Relaxed structures from a DFT study of K on Ta's site in Ta2O5 (C2/c)

They can include metastable forms and reference structures, such as a clean host or a free molecule. Learned potentials proposed many of the starting structures, and made any amorphous part.

A periodic cell (KO50Ta19, charge -1, net moment 1 μB), relaxed in HSE06:
70
Lattice="6.4114 -7.3006 0.0282 -7.7548 -2.4335 5.341 -5.068 -7.3006 -5.3974" pbc="T T T"
O -5.651 -7.339 -4.364
Ta -0.882 -13.35 -4.16
Ta -3.625 -10.817 -4.032
O -1.769 -10.048 -3.408
O -1.785 -14.893 -3.325
O -5.504 -6.612 -3.298
O -4.256 -9.356 -2.911
O 2.056 -11.707 -2.834
O -0.896 -12.327 -2.582
O -7.151 -9.962 -2.595
O -0.766 -7.575 -2.576
O -3.311 -11.655 -2.11
O 3.201 -9.343 -2.029
O -3.228 -6.969 -1.806
Ta -1.306 -10.833 -1.466
Ta -7.819 -8.519 -1.48
Ta -1.508 -6.084 -1.525
Ta -4.083 -13.119 -1.358
O -5.958 -12.85 -1.264
Ta 2.198 -10.938 -1.301
O 0.403 -10.145 -1.274
Ta -4.247 -8.462 -1.274
O -6.07 -7.832 -1.277
Ta 2.086 -6.05 -1.289
O 0.345 -5.406 -1.308
O -8.757 -11.921 -0.778
O -2.576 -14.292 -0.655
O -2.426 -9.361 -0.72
O 3.921 -6.942 -0.698
O -2.435 -4.493 -0.67
O 1.423 -2.763 -0.282
O -4.882 -10.032 -0.177
O -4.905 -5.118 -0.158
O 1.491 -7.514 -0.074
O -1.491 -11.89 0.023
O -1.443 -2.182 0.033
O -7.69 -14.466 0.09
O -7.825 -9.429 0.096
O -1.39 -6.997 0.148
O -10.223 -10.288 0.472
K -4.985 -15.395 0.552
O -3.986 -12.598 0.631
O -3.928 -7.657 0.694
O 2.481 -5.149 0.691
O -3.905 -2.713 0.76
O -6.717 -11.636 1.241
Ta -8.544 -10.927 1.175
Ta -2.068 -8.471 1.185
Ta -8.464 -6.076 1.243
Ta -2.095 -3.64 1.215
O -0.305 -9.228 1.333
O -6.682 -6.74 1.292
Ta -4.977 -10.956 1.403
Ta -4.91 -6.061 1.397
O -0.298 -4.284 1.377
Ta 1.447 -8.524 1.453
O -3.112 -10.041 1.969
O -3.009 -5.222 1.997
O -9.321 -7.521 2.083
O -5.66 -9.472 2.504
O -5.514 -4.593 2.496
O 0.817 -7.044 2.675
O -8.436 -5.005 2.722
O -2.057 -7.603 2.806
O -4.564 -6.977 3.361
O -4.607 -2.072 3.362
Ta -2.769 -10.872 3.872
Ta -2.712 -6.125 3.926
O -0.954 -10.187 4.016
Ta -5.61 -3.623 4.089

A periodic cell (KO50Ta19, charge -2), relaxed in HSE06:
70
Lattice="6.4114 -7.3006 0.0282 -7.7548 -2.4335 5.341 -5.068 -7.3006 -5.3974" pbc="T T T"
O -5.661 -7.34 -4.468
Ta -0.745 -13.435 -4.151
Ta -3.59 -10.87 -4.057
O -1.772 -10.054 -3.413
O -1.816 -14.887 -3.294
O -5.511 -6.547 -3.288
O -4.248 -9.391 -2.901
O 2.105 -11.618 -2.844
O -0.868 -12.328 -2.562
O -7.146 -9.957 -2.597
O -0.768 -7.576 -2.577
O -3.311 -11.675 -2.105
O 3.205 -9.309 -2.007
O -3.227 -6.969 -1.818
Ta -1.294 -10.871 -1.483
Ta -7.812 -8.509 -1.481
Ta -1.519 -6.082 -1.531
Ta -4.093 -13.124 -1.34
O -5.968 -12.84 -1.264
Ta 2.203 -10.908 -1.286
O 0.4 -10.138 -1.264
Ta -4.243 -8.475 -1.304
Ta 2.091 -6.028 -1.253
O 0.342 -5.407 -1.31
O -6.073 -7.866 -1.218
O -8.759 -11.907 -0.791
O -2.43 -9.361 -0.721
O 3.925 -6.944 -0.695
O -2.44 -4.501 -0.669
O -2.583 -14.295 -0.645
O 1.419 -2.763 -0.284
O -4.872 -10.029 -0.161
O -4.913 -5.115 -0.173
O 1.489 -7.514 -0.066
O -1.5 -11.886 0.039
O -1.437 -2.225 0.006
O -7.741 -14.419 0.082
O -7.844 -9.433 0.096
O -1.389 -6.998 0.14
O -10.232 -10.296 0.473
K -5.07 -15.434 0.582
O -3.991 -12.592 0.639
O -3.924 -7.649 0.692
O 2.466 -5.147 0.676
O -3.899 -2.701 0.766
O -6.718 -11.618 1.248
Ta -8.551 -10.924 1.173
Ta -2.068 -8.481 1.169
Ta -8.478 -6.07 1.244
Ta -2.082 -3.645 1.221
O -0.302 -9.216 1.333
O -6.692 -6.732 1.294
Ta -4.977 -10.936 1.425
Ta -4.913 -6.066 1.378
O -0.294 -4.292 1.379
Ta 1.456 -8.512 1.468
O -3.103 -10.039 1.978
O -3.014 -5.216 1.977
O -9.326 -7.532 2.077
O -5.65 -9.457 2.527
O -5.506 -4.601 2.488
O 0.788 -7.058 2.7
O -8.458 -5.014 2.726
O -2.066 -7.597 2.793
O -4.572 -6.969 3.349
O -4.604 -2.081 3.365
Ta -2.752 -10.859 3.893
Ta -2.723 -6.127 3.917
O -0.931 -10.204 3.951
Ta -5.596 -3.631 4.082

A periodic cell (KO50Ta19, charge -3, net moment 1 μB), relaxed in HSE06:
70
Lattice="6.4114 -7.3006 0.0282 -7.7548 -2.4335 5.341 -5.068 -7.3006 -5.3974" pbc="T T T"
K -3.713 -6.039 -4.171
Ta -0.771 -13.44 -4.121
O -5.78 -7.167 -4.054
Ta -3.623 -10.946 -3.975
O -1.752 -10.108 -3.394
O -1.902 -14.912 -3.291
O 1.949 -11.587 -2.805
O -4.251 -9.445 -2.84
O -7.168 -9.945 -2.599
O -0.8 -7.582 -2.568
O -0.733 -12.435 -2.516
O -3.26 -11.791 -2.09
O 3.16 -9.328 -1.964
O -3.268 -6.983 -1.797
Ta -1.381 -10.956 -1.468
Ta -1.534 -6.083 -1.471
O -6.083 -12.523 -1.384
Ta -7.866 -8.478 -1.449
Ta -4.286 -8.492 -1.265
O -6.081 -7.829 -1.308
O 0.312 -5.427 -1.283
Ta -4.31 -13.25 -1.243
Ta 2.121 -10.902 -1.236
O 0.308 -10.173 -1.218
Ta 2.077 -6.026 -1.23
O -5.11 -14.931 -0.976
O -8.805 -11.922 -0.79
O -2.445 -9.397 -0.687
O 3.912 -6.945 -0.68
O -2.479 -4.512 -0.661
O -2.486 -14.258 -0.633
O 1.432 -2.765 -0.186
O -4.906 -10.017 -0.113
O 1.464 -7.58 -0.104
O -4.948 -5.131 -0.14
O -7.772 -14.384 0.108
O -1.5 -11.881 0.109
O -7.83 -9.466 0.09
O -1.464 -2.214 0.076
O -1.416 -7.033 0.156
O -10.196 -10.344 0.497
O -4.025 -12.598 0.667
O -3.965 -7.662 0.701
O 2.387 -5.192 0.657
O -3.936 -2.729 0.769
Ta -8.541 -10.966 1.207
Ta -2.097 -8.526 1.197
O -6.717 -11.645 1.274
O -6.719 -6.755 1.331
Ta -8.498 -6.089 1.258
Ta -2.122 -3.651 1.267
O -0.337 -9.212 1.423
Ta -4.936 -6.08 1.42
O -0.337 -4.313 1.361
Ta -4.987 -10.942 1.47
Ta 1.448 -8.514 1.466
O -3.126 -10.057 2.008
O -3.083 -5.216 1.985
O -9.332 -7.535 2.127
O -5.674 -9.468 2.545
O 0.763 -6.929 2.521
O -5.571 -4.613 2.519
O -2.163 -7.562 2.767
O -8.51 -5.024 2.751
O -4.626 -6.975 3.36
O -4.605 -2.098 3.368
Ta -2.771 -10.885 3.957
Ta -2.706 -6.108 3.952
O -0.974 -10.264 4.058
Ta -5.612 -3.651 4.119

A periodic cell (KO50Ta19, charge -4), relaxed in HSE06:
70
Lattice="6.4114 -7.3006 0.0282 -7.7548 -2.4335 5.341 -5.068 -7.3006 -5.3974" pbc="T T T"
Ta -0.774 -13.437 -4.136
O -5.786 -7.169 -4.09
K -3.698 -6.136 -4.017
Ta -3.635 -10.992 -3.945
O -1.736 -10.104 -3.409
O -1.863 -14.938 -3.304
O 1.961 -11.576 -2.797
O -4.243 -9.425 -2.849
O -7.17 -9.965 -2.588
O -0.803 -7.576 -2.57
O -0.725 -12.459 -2.518
O -3.243 -11.751 -2.087
O 3.16 -9.323 -1.967
O -3.246 -6.995 -1.734
Ta -1.434 -10.997 -1.479
Ta -7.86 -8.494 -1.455
O -6.094 -12.514 -1.446
Ta -1.52 -6.068 -1.443
Ta -4.389 -13.45 -1.258
O 0.279 -10.176 -1.251
Ta -4.285 -8.508 -1.259
O -6.076 -7.827 -1.321
Ta 2.092 -6.05 -1.256
O 0.325 -5.433 -1.284
Ta 2.079 -10.872 -1.228
O -8.791 -11.91 -0.812
O -5.217 -14.87 -0.712
O -2.446 -9.4 -0.672
O 3.924 -6.94 -0.698
O -2.479 -4.513 -0.667
O -2.491 -14.283 -0.644
O 1.486 -7.621 -0.169
O -4.914 -10.015 -0.121
O -4.946 -5.124 -0.137
O 1.458 -2.752 -0.148
O -7.829 -14.352 0.118
O -1.459 -11.888 0.117
O -7.808 -9.472 0.086
O -1.462 -2.209 0.073
O -1.395 -7.031 0.174
O -10.163 -10.333 0.483
O 2.381 -5.205 0.64
O -3.981 -12.558 0.66
O -3.965 -7.667 0.716
O -3.928 -2.724 0.77
Ta -8.531 -10.977 1.217
Ta -2.091 -8.534 1.199
Ta -8.534 -6.086 1.242
O -6.704 -11.652 1.262
O -6.735 -6.752 1.309
O -0.356 -4.294 1.331
Ta -2.163 -3.645 1.26
Ta -4.962 -10.978 1.441
O -0.332 -9.218 1.416
Ta -4.953 -6.091 1.417
Ta 1.428 -8.44 1.471
O -3.117 -10.063 2.001
O -3.091 -5.224 1.972
O -9.32 -7.537 2.14
O 0.822 -6.867 2.389
O -5.654 -9.469 2.516
O -5.574 -4.626 2.526
O -8.511 -5.034 2.749
O -2.156 -7.577 2.774
O -4.63 -6.98 3.344
O -4.624 -2.081 3.364
Ta -2.695 -6.105 3.945
Ta -2.764 -10.894 3.952
O -0.969 -10.272 4.045
Ta -5.606 -3.664 4.127

A periodic cell (KO50Ta19, charge +4), relaxed in HSE06:
70
Lattice="6.4114 -7.3006 0.0282 -7.7548 -2.4335 5.341 -5.068 -7.3006 -5.3974" pbc="T T T"
Ta -1.087 -13.352 -4.365
Ta -3.603 -10.667 -3.932
O -1.916 -14.853 -3.308
O -1.711 -10.15 -3.341
O -4.292 -9.295 -2.881
O 1.631 -11.887 -2.762
O 0.78 -12.945 -2.623
O -0.591 -12.474 -2.575
O -7.231 -9.997 -2.619
O -0.791 -7.625 -2.503
O -3.162 -11.788 -2.137
O 3.16 -9.499 -2.046
O -3.322 -6.968 -1.803
Ta -7.925 -8.584 -1.509
Ta -1.582 -6.147 -1.532
Ta -1.311 -10.839 -1.395
O -6.17 -7.798 -1.387
O -5.986 -12.734 -1.272
Ta 1.968 -6.043 -1.309
O 0.281 -5.39 -1.331
Ta -4.13 -13.035 -1.198
O 0.41 -10.202 -1.192
Ta -4.42 -8.4 -1.206
Ta 2.215 -10.922 -1.107
O -8.745 -11.928 -0.712
O -2.388 -9.406 -0.669
O -2.718 -14.345 -0.648
O 4.001 -7.045 -0.583
O -2.458 -4.519 -0.621
O 1.432 -2.855 -0.28
O -4.88 -10.051 -0.19
O 1.489 -7.507 -0.068
O -4.894 -5.174 -0.126
O -1.499 -12 -0.004
O -7.686 -14.515 0.114
O -7.868 -9.423 0.118
O -1.445 -2.235 0.109
O -1.453 -7.013 0.19
O -10.231 -10.409 0.529
O -4.011 -12.582 0.663
K -11.553 -8.354 0.737
O -3.94 -7.72 0.712
O 2.439 -5.157 0.661
O -3.974 -2.797 0.67
Ta -2.096 -8.561 1.071
Ta -8.498 -10.92 1.217
Ta -8.44 -6.199 1.238
O -6.706 -11.669 1.271
O -0.329 -9.253 1.296
O -6.673 -6.829 1.343
Ta -1.956 -3.748 1.252
Ta -4.997 -10.92 1.434
Ta 1.453 -8.615 1.4
Ta -4.91 -6.087 1.463
O -0.212 -4.338 1.484
O -3.129 -10.031 2.063
O -9.423 -7.542 2.116
O -2.963 -5.333 2.054
O -5.712 -9.493 2.518
O -5.487 -4.642 2.539
O 0.517 -7.108 2.677
O -8.416 -5.074 2.705
O -1.683 -7.668 2.942
O -4.666 -2.101 3.323
O -4.455 -7.076 3.367
O -0.415 -7.855 3.454
Ta -2.715 -11.022 3.866
Ta -2.749 -6.058 3.979
Ta -5.639 -3.682 4.146
O -7.399 -2.972 4.132

A periodic cell (KO50Ta19, charge +4, net moment 2 μB), relaxed in DD-RSH-CAM:
70
Lattice="6.4114 -7.3006 0.0282 -7.7548 -2.4335 5.341 -5.068 -7.3006 -5.3974" pbc="T T T"
O -2.669 -8.418 -4.687
Ta -1.155 -13.246 -4.253
Ta -3.482 -10.418 -4.034
O -1.989 -14.856 -3.263
O -1.636 -10.185 -3.348
O -4.959 -5.675 -2.953
O 1.94 -11.908 -2.917
O -4.369 -9.244 -2.874
O -0.824 -12.536 -2.565
O -7.244 -9.963 -2.587
O -0.849 -7.607 -2.563
O -3.268 -11.644 -2.145
O 3.139 -9.476 -1.998
O -3.311 -7.008 -1.742
Ta -1.278 -11.018 -1.471
Ta -7.966 -8.554 -1.527
Ta -1.59 -6.156 -1.508
O -5.992 -12.755 -1.255
O 0.479 -10.364 -1.323
O -6.199 -7.808 -1.329
Ta 1.981 -6.019 -1.271
O 0.268 -5.458 -1.327
Ta -4.122 -12.94 -1.191
Ta -4.443 -8.433 -1.201
Ta 2.267 -10.808 -0.88
O -8.746 -11.932 -0.754
O -2.748 -14.285 -0.658
O -2.369 -9.481 -0.694
O -2.437 -4.512 -0.563
O 3.965 -7.026 -0.535
O 1.361 -2.991 -0.469
O -4.85 -5.187 -0.157
O -4.9 -10.035 -0.138
O -1.54 -12.021 0.017
O 1.471 -7.471 0.003
O -7.727 -14.511 0.12
O -8.118 -9.42 0.111
O -1.495 -2.22 0.132
O -1.446 -7.056 0.175
K -11.151 -8.473 0.443
O -4.03 -12.535 0.681
O -3.935 -7.735 0.715
O 2.402 -5.072 0.659
O -4.009 -2.726 0.757
Ta -2.106 -8.633 0.987
Ta -8.484 -10.952 1.21
O -6.713 -11.638 1.297
O -0.343 -9.266 1.294
Ta -8.457 -6.153 1.304
Ta -1.862 -3.745 1.308
O -6.668 -6.765 1.37
Ta -4.879 -6.119 1.429
Ta -4.981 -10.9 1.49
Ta 1.374 -8.518 1.492
O -0.119 -4.188 1.469
O -3.155 -10.03 2.085
O -9.437 -7.52 2.149
O -2.937 -5.31 2.055
O -5.469 -4.627 2.46
O -5.71 -9.494 2.578
O 0.445 -7.082 2.742
O -8.473 -5.032 2.733
O -1.738 -7.661 2.883
O -4.461 -7.06 3.34
O -0.504 -7.864 3.426
O -4.731 -2.108 3.379
Ta -2.753 -10.943 3.941
Ta -2.738 -6.083 3.97
Ta -5.66 -3.809 4.088
O -7.393 -3.01 4.139

A periodic cell (KO50Ta19, charge +3, net moment 1 μB), relaxed in DD-RSH-CAM:
70
Lattice="6.4114 -7.3006 0.0282 -7.7548 -2.4335 5.341 -5.068 -7.3006 -5.3974" pbc="T T T"
Ta -1.029 -13.263 -4.192
Ta -3.616 -10.672 -3.941
O -1.757 -10.093 -3.35
O -1.929 -14.884 -3.324
O -4.306 -9.285 -2.894
O -5.266 -5.854 -2.851
O 1.786 -12.04 -2.775
O -7.264 -9.979 -2.636
O -0.78 -7.59 -2.551
O -0.986 -12.452 -2.537
O -3.334 -11.675 -2.072
O 3.148 -9.503 -2.037
O -3.248 -7.016 -1.762
Ta -7.926 -8.551 -1.509
Ta -1.534 -6.142 -1.518
Ta -1.323 -10.924 -1.438
O -6.16 -7.835 -1.375
O -5.999 -12.774 -1.258
O 0.426 -10.302 -1.293
O 0.333 -5.448 -1.292
Ta -4.15 -13.029 -1.192
Ta -4.385 -8.412 -1.223
Ta 2.04 -6.072 -1.237
Ta 2.216 -10.953 -1.117
O -2.711 -14.319 -0.659
O -8.749 -11.94 -0.716
O -2.404 -9.422 -0.682
O -2.449 -4.533 -0.616
O 3.986 -7.025 -0.545
O 1.428 -2.84 -0.272
O -4.881 -10.011 -0.148
O -4.883 -5.192 -0.123
O -1.545 -11.96 0.038
O 1.492 -7.532 -0.042
O -7.712 -14.493 0.114
O -7.891 -9.433 0.085
O -1.475 -2.231 0.108
O -1.427 -7.037 0.179
O -10.231 -10.394 0.491
K -11.403 -8.28 0.578
O -3.995 -2.818 0.641
O -4.034 -12.57 0.666
O -3.923 -7.708 0.719
O 2.458 -5.145 0.696
Ta -2.089 -8.59 1.029
Ta -8.518 -10.92 1.201
O -6.711 -11.623 1.272
O -0.322 -9.248 1.286
Ta -8.455 -6.136 1.288
Ta -1.985 -3.735 1.252
Ta 1.467 -8.629 1.416
O -6.683 -6.77 1.352
Ta -4.997 -10.903 1.455
Ta -4.903 -6.104 1.459
O -0.24 -4.307 1.462
O -3.128 -10.021 2.072
O -9.397 -7.517 2.144
O -2.972 -5.318 2.053
O -5.47 -4.653 2.546
O -5.669 -9.498 2.573
O 0.499 -7.116 2.689
O -8.456 -5.032 2.731
O -1.69 -7.649 2.9
O -4.68 -2.103 3.323
O -0.441 -7.854 3.416
O -4.444 -7.077 3.366
Ta -2.769 -10.945 3.924
Ta -2.765 -6.072 3.974
Ta -5.652 -3.686 4.133
O -7.413 -2.986 4.133

A periodic cell (KO50Ta19, charge +2), relaxed in DD-RSH-CAM:
70
Lattice="6.4114 -7.3006 0.0282 -7.7548 -2.4335 5.341 -5.068 -7.3006 -5.3974" pbc="T T T"
Ta -1.09 -13.262 -4.253
Ta -3.592 -10.652 -4.013
O -5.31 -6.605 -3.607
O -1.755 -10.062 -3.433
O -1.774 -14.876 -3.345
O 1.919 -12.114 -2.908
O -4.296 -9.295 -2.939
O -0.837 -12.372 -2.663
O -4.949 -5.898 -2.66
O -7.177 -9.968 -2.634
O -0.81 -7.584 -2.611
O -3.245 -11.637 -2.159
O 3.144 -9.499 -2.071
O -3.272 -7.01 -1.795
Ta -1.327 -10.869 -1.476
Ta -7.82 -8.521 -1.539
Ta -1.524 -6.142 -1.54
O 0.467 -10.302 -1.382
O 0.316 -5.454 -1.374
Ta -4.068 -13.039 -1.341
O -5.954 -12.867 -1.281
O -6.058 -7.85 -1.326
Ta 2.044 -6.071 -1.336
Ta -4.283 -8.524 -1.212
Ta 2.243 -10.781 -0.916
O -8.779 -11.935 -0.808
O -2.606 -14.286 -0.694
O -2.408 -9.406 -0.727
O 3.996 -6.994 -0.643
O -2.458 -4.502 -0.642
O 1.415 -2.796 -0.336
O -4.871 -10.104 -0.194
O -4.886 -5.143 -0.18
O 1.521 -7.491 -0.057
K -5.071 -15.468 0.02
O -1.524 -11.947 -0.04
O -7.836 -9.425 0.047
O -7.739 -14.471 0.052
O -1.448 -7.03 0.119
O -1.461 -2.216 0.052
O -10.23 -10.317 0.438
O -4.008 -12.621 0.615
O 2.414 -5.123 0.636
O -3.953 -7.708 0.68
O -3.973 -2.699 0.707
Ta -8.531 -10.896 1.119
O -6.724 -11.655 1.228
Ta -2.106 -8.504 1.192
Ta -8.513 -6.14 1.237
Ta -1.951 -3.72 1.248
O -0.315 -9.198 1.31
O -6.711 -6.747 1.275
Ta -4.993 -10.99 1.417
Ta -4.943 -6.102 1.398
O -0.214 -4.307 1.434
Ta 1.363 -8.394 1.534
O -3.135 -10.069 2.006
O -2.989 -5.232 1.987
O -9.461 -7.512 2.089
O -5.493 -4.611 2.441
O -5.67 -9.534 2.509
O 0.782 -6.997 2.685
O -8.461 -5.028 2.682
O -2.067 -7.618 2.792
O -4.589 -7.015 3.313
O -4.627 -2.07 3.313
Ta -2.712 -10.919 3.876
Ta -2.701 -6.132 3.885
O -0.948 -10.262 4.068
Ta -5.558 -3.699 4.06

A periodic cell (KO50Ta19, charge +1, net moment 1 μB), relaxed in DD-RSH-CAM:
70
Lattice="6.4114 -7.3006 0.0282 -7.7548 -2.4335 5.341 -5.068 -7.3006 -5.3974" pbc="T T T"
Ta -1.002 -13.32 -4.219
Ta -3.583 -10.737 -4.046
O -5.484 -6.527 -3.67
O -1.789 -14.911 -3.362
O -1.76 -10.06 -3.438
O 1.939 -12.048 -2.86
O -4.273 -9.345 -2.949
O -7.182 -9.975 -2.654
O -0.966 -12.376 -2.649
O -0.773 -7.584 -2.624
O -5.156 -5.776 -2.583
O -3.294 -11.632 -2.134
O 3.151 -9.489 -2.078
O -3.221 -7.037 -1.807
Ta -1.526 -6.145 -1.557
Ta -1.35 -10.859 -1.476
Ta -7.817 -8.526 -1.541
O 0.443 -10.288 -1.381
O 0.337 -5.458 -1.367
Ta -4.075 -13.07 -1.346
O -5.95 -12.873 -1.289
Ta -4.27 -8.511 -1.277
O -6.062 -7.863 -1.346
Ta 2.06 -6.061 -1.309
Ta 2.229 -10.802 -0.989
O -8.772 -11.921 -0.832
O -2.589 -14.301 -0.695
O -2.412 -9.399 -0.735
O 4.003 -6.994 -0.651
O -2.453 -4.506 -0.676
O 1.424 -2.789 -0.329
O -4.863 -10.068 -0.19
O -4.88 -5.129 -0.169
O 1.515 -7.515 -0.076
O -7.789 -14.419 0.041
O -1.514 -11.926 -0.028
O -7.831 -9.443 0.033
O -1.457 -2.206 0.038
O -1.415 -7.018 0.123
K -5.023 -15.479 0.219
O -10.207 -10.323 0.431
O -3.994 -12.62 0.611
O 2.431 -5.14 0.628
O -3.939 -7.693 0.663
O -3.969 -2.715 0.669
Ta -8.522 -10.919 1.122
O -6.706 -11.646 1.211
Ta -2.103 -8.478 1.172
Ta -8.492 -6.125 1.228
Ta -1.977 -3.707 1.217
O -0.318 -9.204 1.3
O -6.697 -6.746 1.256
Ta -4.976 -10.964 1.403
Ta -4.926 -6.1 1.394
O -0.238 -4.313 1.391
Ta 1.373 -8.424 1.507
O -3.117 -10.068 1.998
O -3 -5.229 1.961
O -9.386 -7.522 2.08
O -5.504 -4.615 2.449
O -5.64 -9.529 2.521
O 0.795 -7.012 2.665
O -8.452 -5.027 2.687
O -2.067 -7.617 2.784
O -4.582 -7.004 3.3
O -4.628 -2.082 3.305
Ta -2.7 -10.904 3.865
Ta -2.71 -6.131 3.88
O -0.94 -10.242 4.069
Ta -5.553 -3.683 4.057

A periodic cell (KO50Ta19, net moment 2 μB), relaxed in DD-RSH-CAM:
70
Lattice="6.4114 -7.3006 0.0282 -7.7548 -2.4335 5.341 -5.068 -7.3006 -5.3974" pbc="T T T"
Ta -1.155 -13.224 -4.237
O -5.63 -7.246 -4.134
Ta -3.7 -10.681 -3.982
O -1.771 -10.058 -3.407
O -1.78 -14.86 -3.334
O -5.151 -6.727 -3.187
O -4.281 -9.294 -2.869
O 2.102 -11.738 -2.829
O -0.795 -12.383 -2.657
O -7.178 -9.937 -2.618
O -0.796 -7.577 -2.603
O -3.273 -11.677 -2.172
O 3.2 -9.354 -2.038
O -3.221 -7.01 -1.748
Ta -1.311 -10.839 -1.487
Ta -7.829 -8.522 -1.493
Ta -1.532 -6.107 -1.528
Ta -4.07 -13.119 -1.381
Ta 2.054 -6.078 -1.368
Ta 2.209 -10.963 -1.305
O 0.401 -10.204 -1.293
O -6.065 -7.857 -1.265
O 0.333 -5.449 -1.346
O -5.947 -12.899 -1.247
Ta -4.26 -8.476 -1.152
O -8.767 -11.936 -0.772
O -2.592 -14.301 -0.664
O -2.398 -9.397 -0.699
O 3.946 -6.941 -0.667
O -2.428 -4.495 -0.661
O 1.405 -2.719 -0.266
O -4.849 -10.079 -0.171
O -1.501 -11.946 -0.056
O 1.533 -7.494 -0.073
O -4.878 -5.124 -0.144
O -1.446 -2.158 0.04
O -7.747 -14.485 0.08
O -7.832 -9.441 0.068
O -1.396 -7.012 0.144
K -4.97 -15.338 0.462
O -10.217 -10.277 0.462
O -3.973 -12.604 0.616
O -3.93 -7.671 0.711
O 2.355 -5.091 0.652
O -3.909 -2.704 0.739
O -6.716 -11.631 1.235
Ta -8.544 -10.923 1.157
Ta -2.049 -8.476 1.202
Ta -8.469 -6.087 1.241
Ta -2.119 -3.628 1.204
O -0.288 -9.205 1.341
O -6.679 -6.712 1.299
Ta -4.968 -11.014 1.412
Ta 1.46 -8.516 1.445
Ta -4.911 -6.041 1.42
O -0.32 -4.231 1.399
O -3.115 -10.029 1.987
O -3.015 -5.214 2.019
O -9.318 -7.512 2.088
O -5.673 -9.502 2.462
O -5.514 -4.59 2.505
O 0.834 -7.03 2.662
O -8.442 -4.983 2.691
O -2.064 -7.595 2.804
O -4.579 -7.001 3.349
O -4.613 -2.062 3.344
Ta -2.76 -10.875 3.866
Ta -2.708 -6.128 3.924
O -0.96 -10.193 4.06
Ta -5.608 -3.619 4.091

A periodic cell (KO50Ta19, charge -1, net moment 1 μB), relaxed in DD-RSH-CAM:
70
Lattice="6.4114 -7.3006 0.0282 -7.7548 -2.4335 5.341 -5.068 -7.3006 -5.3974" pbc="T T T"
O -5.678 -7.326 -4.353
Ta -0.901 -13.343 -4.168
Ta -3.623 -10.812 -4.021
O -1.771 -10.037 -3.403
O -1.791 -14.884 -3.315
O -5.535 -6.594 -3.309
O -4.242 -9.364 -2.894
O 2.069 -11.71 -2.806
O -0.914 -12.315 -2.604
O -7.165 -9.952 -2.612
O -0.79 -7.562 -2.605
O -3.319 -11.67 -2.12
O 3.204 -9.347 -2.035
O -3.227 -6.981 -1.802
Ta -1.314 -10.836 -1.475
Ta -7.823 -8.526 -1.49
Ta -1.516 -6.09 -1.53
Ta -4.08 -13.127 -1.354
O -5.954 -12.886 -1.256
Ta 2.203 -10.935 -1.287
O 0.396 -10.175 -1.273
Ta -4.245 -8.47 -1.265
O -6.067 -7.863 -1.293
Ta 2.089 -6.058 -1.286
O 0.345 -5.445 -1.311
O -8.748 -11.937 -0.772
O -2.422 -9.367 -0.714
O 3.919 -6.949 -0.695
O -2.436 -4.499 -0.664
O -2.582 -14.3 -0.644
O 1.44 -2.755 -0.263
O -4.863 -10.025 -0.16
O 1.506 -7.509 -0.06
O -4.887 -5.106 -0.138
O -1.507 -11.899 -0.002
O -1.454 -2.183 0.021
O -7.708 -14.476 0.075
O -7.83 -9.44 0.074
O -1.399 -7.004 0.133
O -10.204 -10.294 0.45
K -4.966 -15.411 0.608
O -3.983 -12.591 0.627
O -3.926 -7.65 0.687
O 2.474 -5.143 0.68
O -3.905 -2.701 0.755
O -6.708 -11.61 1.245
Ta -8.539 -10.929 1.162
Ta -2.071 -8.465 1.177
Ta -8.464 -6.066 1.239
Ta -2.102 -3.632 1.207
O -0.303 -9.195 1.335
O -6.679 -6.707 1.285
Ta -4.966 -10.951 1.412
Ta -4.901 -6.058 1.402
O -0.303 -4.247 1.369
Ta 1.453 -8.515 1.461
O -3.11 -10.028 1.98
O -3.005 -5.212 2.005
O -9.303 -7.499 2.101
O -5.648 -9.48 2.516
O -5.501 -4.605 2.511
O 0.827 -7.048 2.685
O -8.445 -4.985 2.702
O -2.069 -7.593 2.786
O -4.565 -6.986 3.355
O -4.608 -2.082 3.353
Ta -2.771 -10.873 3.871
Ta -2.713 -6.134 3.92
O -0.952 -10.215 4.022
Ta -5.607 -3.63 4.089

A periodic cell (KO50Ta19, charge -2), relaxed in DD-RSH-CAM:
70
Lattice="6.4114 -7.3006 0.0282 -7.7548 -2.4335 5.341 -5.068 -7.3006 -5.3974" pbc="T T T"
O -5.688 -7.33 -4.461
Ta -0.765 -13.428 -4.159
Ta -3.588 -10.863 -4.05
O -1.773 -10.043 -3.409
O -1.82 -14.881 -3.287
O -5.541 -6.53 -3.297
O -4.233 -9.399 -2.883
O 2.119 -11.626 -2.818
O -0.89 -12.316 -2.582
O -7.16 -9.95 -2.612
O -0.789 -7.564 -2.604
O -3.319 -11.688 -2.114
O 3.209 -9.313 -2.012
O -3.225 -6.982 -1.813
Ta -1.301 -10.873 -1.492
Ta -7.814 -8.515 -1.49
Ta -1.525 -6.087 -1.535
Ta -4.089 -13.132 -1.335
O -5.963 -12.876 -1.257
Ta 2.207 -10.907 -1.274
O 0.396 -10.169 -1.263
Ta -4.24 -8.484 -1.294
Ta 2.093 -6.035 -1.25
O 0.342 -5.444 -1.313
O -6.07 -7.895 -1.237
O -8.751 -11.923 -0.784
O -2.427 -9.366 -0.712
O 3.918 -6.951 -0.695
O -2.44 -4.507 -0.662
O -2.585 -14.302 -0.636
O 1.435 -2.753 -0.266
O -4.895 -5.103 -0.152
O -4.855 -10.022 -0.142
O 1.502 -7.508 -0.052
O -1.515 -11.893 0.016
O -1.45 -2.224 -0.004
O -7.756 -14.433 0.064
O -7.848 -9.444 0.074
O -1.398 -7.005 0.125
O -10.213 -10.299 0.454
K -5.065 -15.454 0.632
O -3.988 -12.586 0.635
O -3.922 -7.642 0.686
O 2.455 -5.139 0.664
O -3.899 -2.69 0.76
Ta -8.546 -10.925 1.162
Ta -2.07 -8.475 1.162
Ta -8.479 -6.059 1.24
Ta -2.087 -3.637 1.214
O -6.71 -11.593 1.252
O -0.301 -9.184 1.336
O -6.689 -6.698 1.286
Ta -4.968 -10.93 1.435
Ta -4.906 -6.062 1.383
O -0.296 -4.256 1.371
Ta 1.46 -8.505 1.474
O -3.101 -10.026 1.989
O -3.01 -5.207 1.985
O -9.31 -7.511 2.094
O -5.638 -9.465 2.538
O -5.492 -4.611 2.503
O 0.803 -7.062 2.709
O -8.469 -4.995 2.707
O -2.077 -7.587 2.774
O -4.572 -6.976 3.343
O -4.603 -2.09 3.356
Ta -2.754 -10.858 3.893
Ta -2.723 -6.134 3.912
O -0.929 -10.231 3.961
Ta -5.592 -3.637 4.082
